Relaxed structures: I4/mmm Ca4As2O(001) on F-43m BeS(110)

5 cells of Ca4As2O(001) on 6 of BeS(110), with [120] along [001]; the film is strained by +1.9% and −4.0% in the plane and +0.7% along its normal. The learned potential PET-MAD placed the film on the substrate, for up to three pairs of terminations. DFT then relaxed up to 6 Å on each side of the interface, with the rest of the substrate held and the rest of the film rigid, and the same atoms of each slab alone.

The interface (30 As, 66 Be, 60 Ca, 15 O and 66 S atoms), relaxed in r2SCAN+rVV10:
237
Lattice="0 9.7294 0 -10.3196 0 0 0 0 53.76" pbc="T T F"
S -8.602 3.59 6.7
S -5.162 3.59 6.7
S -1.722 3.59 6.7
S -8.602 8.455 6.7
S -5.162 8.455 6.7
S -1.722 8.455 6.7
Be -6.882 4.526 7.191
Be -3.442 4.526 7.191
Be -0.002 4.526 7.191
Be -6.882 9.39 7.191
Be -3.442 9.39 7.191
Be -0.002 9.39 7.191
S -10.318 1.22 8.508
S -6.878 1.22 8.508
S -3.438 1.22 8.508
Be -8.598 2.434 8.45
Be -5.158 2.434 8.45
Be -1.718 2.434 8.45
S -10.318 6.085 8.508
S -6.878 6.085 8.508
S -3.438 6.085 8.508
Be -8.598 7.299 8.45
Be -5.158 7.299 8.45
Be -1.718 7.299 8.45
S -8.599 3.641 10.206
S -5.159 3.641 10.206
S -1.72 3.641 10.206
Be -6.879 4.861 10.236
Be -3.439 4.861 10.236
Be 0.001 4.861 10.236
S -8.599 8.506 10.206
S -5.159 8.506 10.206
S -1.72 8.506 10.206
Be -6.879 9.726 10.236
Be -3.439 9.726 10.236
Be 0.001 9.726 10.236
S -6.88 1.216 11.93
S -3.44 1.216 11.93
S 0 1.216 11.93
Be -8.6 2.432 11.93
Be -5.16 2.432 11.93
Be -1.72 2.432 11.93
S -6.88 6.081 11.93
S -3.44 6.081 11.93
S 0 6.081 11.93
Be -8.6 7.297 11.93
Be -5.16 7.297 11.93
Be -1.72 7.297 11.93
Be -6.88 0 13.649
Be -3.44 0 13.649
Be 0 0 13.649
S -8.6 3.649 13.649
S -5.16 3.649 13.649
S -1.72 3.649 13.649
Be -6.88 4.865 13.649
Be -3.44 4.865 13.649
Be 0 4.865 13.649
S -8.6 8.513 13.649
S -5.16 8.513 13.649
S -1.72 8.513 13.649
S -6.88 1.216 15.369
S -3.44 1.216 15.369
S 0 1.216 15.369
Be -8.6 2.432 15.369
Be -5.16 2.432 15.369
Be -1.72 2.432 15.369
S -6.88 6.081 15.369
S -3.44 6.081 15.369
S 0 6.081 15.369
Be -8.6 7.297 15.369
Be -5.16 7.297 15.369
Be -1.72 7.297 15.369
Be -6.88 0 17.089
Be -3.44 0 17.089
Be 0 0 17.089
S -8.6 3.649 17.089
S -5.16 3.649 17.089
S -1.72 3.649 17.089
Be -6.88 4.865 17.089
Be -3.44 4.865 17.089
Be 0 4.865 17.089
S -8.6 8.513 17.089
S -5.16 8.513 17.089
S -1.72 8.513 17.089
S -6.88 1.216 18.809
S -3.44 1.216 18.809
S 0 1.216 18.809
Be -8.6 2.432 18.809
Be -5.16 2.432 18.809
Be -1.72 2.432 18.809
S -6.88 6.081 18.809
S -3.44 6.081 18.809
S 0 6.081 18.809
Be -8.6 7.297 18.809
Be -5.16 7.297 18.809
Be -1.72 7.297 18.809
S -8.618 3.635 20.519
S -1.712 3.62 20.523
S -5.154 3.672 20.486
Be -6.891 4.837 20.46
Be -0.014 4.847 20.493
Be -3.422 4.854 20.471
S -8.604 8.519 20.537
S -1.719 8.523 20.539
Be -6.872 0.009 20.559
Be -3.452 0.035 20.583
Be 0 0 20.575
S -5.162 8.511 20.562
Be -5.122 2.391 22.146
Be -8.595 2.347 22.192
Be -1.766 2.296 22.214
S -6.905 6.11 22.153
S -3.42 6.124 22.195
S -0.012 6.074 22.243
S -6.855 1.241 22.253
S -3.48 1.173 22.298
Be -8.615 7.328 22.261
Be -5.184 7.3 22.285
Be -1.698 7.351 22.278
S -10.3 1.144 22.383
Be -3.411 4.506 23.367
Be -6.866 4.631 23.48
Be -0.065 4.556 23.59
S -1.762 3.511 23.922
S -8.572 3.636 23.932
S -5.154 3.698 23.926
S -8.599 8.386 24.06
S -1.661 8.428 24.069
S -5.27 8.048 24.268
Be -10.226 9.714 24.305
Ca -6.774 0.954 25.037
Be -3.425 8.457 25.065
Be -7.116 7.544 25.187
Ca -2.378 1.924 26.37
Ca -0.352 7.517 26.406
Ca -4.533 5.608 26.532
As -9.765 0.807 26.628
Ca -8.743 3.754 26.66
As -7.517 6.527 27.011
As -5.524 2.726 27.108
As -1.336 4.756 27.08
As -3.324 8.614 27.158
Ca -7.518 1.733 29.044
O -8.611 3.693 29.036
O -4.473 5.688 29.005
Ca -8.558 8.608 29.035
Ca -4.501 0.802 29.093
O -2.406 1.784 29.105
Ca -0.377 2.76 29.138
Ca -3.452 3.719 29.112
Ca -2.381 6.645 29.137
O -0.288 7.638 29.136
Ca -5.507 7.661 29.058
Ca -1.349 9.574 29.094
Ca -6.513 4.663 29.16
Ca -9.638 5.677 29.197
O -6.552 9.547 29.45
As -9.625 0.805 31.224
As -5.497 2.751 31.224
As -1.369 4.697 31.224
As -7.561 6.642 31.224
As -3.433 8.588 31.224
Ca -2.402 1.777 31.756
Ca -8.594 3.723 31.756
Ca -4.466 5.669 31.756
Ca -0.338 7.615 31.756
Ca -6.53 9.561 31.756
Ca -9.626 0.805 34.178
Ca -5.498 2.751 34.178
Ca -1.37 4.697 34.178
Ca -7.562 6.643 34.178
Ca -3.434 8.589 34.178
As -2.402 1.778 34.712
As -8.594 3.724 34.712
As -4.466 5.67 34.712
As -0.338 7.616 34.712
As -6.53 9.562 34.712
O -9.626 0.806 36.833
Ca -4.467 0.806 36.834
Ca -7.561 1.779 36.837
O -5.498 2.752 36.833
Ca -0.339 2.751 36.834
Ca -3.434 3.724 36.837
Ca -6.531 4.697 36.834
O -1.37 4.698 36.833
Ca -9.625 5.67 36.837
O -7.561 6.644 36.833
Ca -2.403 6.643 36.834
Ca -5.497 7.616 36.837
Ca -8.595 8.589 36.834
O -3.434 8.589 36.833
Ca -1.37 9.562 36.837
As -2.401 1.778 38.959
As -8.593 3.724 38.959
As -4.465 5.67 38.959
As -0.337 7.615 38.959
As -6.529 9.561 38.959
Ca -9.626 0.804 39.492
Ca -5.498 2.75 39.492
Ca -1.37 4.696 39.492
Ca -7.562 6.642 39.492
Ca -3.434 8.588 39.492
Ca -2.402 1.778 41.913
Ca -8.594 3.724 41.913
Ca -4.466 5.67 41.913
Ca -0.338 7.616 41.913
Ca -6.53 9.562 41.913
As -9.626 0.805 42.447
As -5.498 2.751 42.447
As -1.37 4.697 42.447
As -7.562 6.643 42.447
As -3.434 8.589 42.447
Ca -4.466 0.805 44.568
Ca -7.56 1.779 44.554
O -2.402 1.777 44.609
Ca -0.338 2.751 44.568
O -8.594 3.723 44.609
Ca -3.433 3.725 44.554
Ca -6.53 4.697 44.568
Ca -9.624 5.671 44.554
O -4.466 5.668 44.609
Ca -2.402 6.643 44.568
Ca -5.496 7.617 44.554
O -0.338 7.614 44.609
Ca -8.594 8.589 44.568
O -6.53 9.56 44.609
Ca -1.369 9.562 44.554
As -9.624 0.802 46.688
As -5.497 2.748 46.688
As -1.369 4.694 46.688
As -7.561 6.64 46.688
As -3.433 8.586 46.688
Ca -2.406 1.779 47.099
Ca -8.597 3.725 47.099
Ca -4.47 5.671 47.099
Ca -0.342 7.617 47.099
Ca -6.534 9.563 47.099

The strained slab of I4/mmm Ca4As2O(001) alone (30 As, 60 Ca and 15 O atoms), relaxed in r2SCAN+rVV10:
105
Lattice="0 9.7294 0 -10.3196 0 0 0 0 33.6" pbc="T T F"
Ca -2.418 1.781 6.529
Ca -8.607 3.725 6.53
Ca -4.485 5.671 6.53
Ca -0.35 7.614 6.53
Ca -6.543 9.563 6.528
As -9.634 0.802 6.939
As -5.509 2.748 6.941
As -1.381 4.694 6.941
As -7.572 6.64 6.941
As -3.446 8.586 6.941
O -2.414 1.777 9.013
O -8.605 3.723 9.011
O -4.478 5.668 9.012
O -0.35 7.613 9.009
O -6.542 9.561 9.015
Ca -4.478 0.805 9.058
Ca -7.575 1.777 9.082
Ca -0.351 2.752 9.058
Ca -3.445 3.724 9.083
Ca -6.541 4.695 9.06
Ca -9.639 5.668 9.084
Ca -2.415 6.645 9.057
Ca -5.511 7.616 9.083
Ca -8.605 8.588 9.061
Ca -1.381 9.561 9.08
As -9.637 0.805 11.197
As -5.509 2.751 11.197
As -1.381 4.697 11.197
As -7.573 6.643 11.197
As -3.445 8.589 11.197
Ca -2.414 1.778 11.729
Ca -8.605 3.724 11.729
Ca -4.478 5.67 11.729
Ca -0.35 7.616 11.729
Ca -6.542 9.562 11.729
Ca -9.637 0.806 14.151
Ca -5.509 2.752 14.151
Ca -1.382 4.698 14.151
Ca -7.573 6.644 14.151
Ca -3.446 8.589 14.151
As -2.414 1.779 14.685
As -8.606 3.724 14.685
As -4.478 5.67 14.685
As -0.35 7.616 14.685
As -6.542 9.562 14.685
O -9.637 0.806 16.806
Ca -4.479 0.806 16.807
Ca -7.573 1.779 16.81
O -5.509 2.752 16.806
Ca -0.351 2.752 16.807
Ca -3.445 3.725 16.81
Ca -6.543 4.698 16.807
O -1.382 4.698 16.806
Ca -9.637 5.671 16.81
O -7.573 6.644 16.806
Ca -2.415 6.644 16.807
Ca -5.509 7.617 16.81
Ca -8.607 8.59 16.807
O -3.446 8.59 16.806
Ca -1.381 9.563 16.81
As -2.413 1.778 18.932
As -8.605 3.724 18.932
As -4.477 5.67 18.932
As -0.349 7.616 18.932
As -6.541 9.562 18.932
Ca -9.637 0.805 19.465
Ca -5.509 2.751 19.465
Ca -1.382 4.697 19.465
Ca -7.574 6.643 19.465
Ca -3.446 8.589 19.465
Ca -2.414 1.779 21.886
Ca -8.605 3.725 21.886
Ca -4.478 5.671 21.886
Ca -0.35 7.617 21.886
Ca -6.541 9.562 21.886
As -9.638 0.806 22.421
As -5.51 2.752 22.421
As -1.382 4.697 22.421
As -7.574 6.643 22.421
As -3.446 8.589 22.421
Ca -4.478 0.806 24.541
Ca -7.572 1.779 24.527
Ca -0.35 2.752 24.541
Ca -3.444 3.725 24.527
Ca -6.542 4.697 24.541
Ca -9.636 5.671 24.527
Ca -2.414 6.643 24.541
Ca -5.508 7.617 24.527
Ca -8.605 8.589 24.541
Ca -1.38 9.563 24.527
O -2.414 1.777 24.582
O -8.606 3.723 24.582
O -4.478 5.669 24.582
O -0.35 7.615 24.582
O -6.542 9.561 24.582
As -9.636 0.803 26.661
As -5.508 2.749 26.661
As -1.381 4.695 26.661
As -7.572 6.641 26.661
As -3.445 8.586 26.661
Ca -2.417 1.78 27.072
Ca -8.609 3.725 27.072
Ca -4.481 5.671 27.072
Ca -0.353 7.617 27.072
Ca -6.545 9.563 27.072
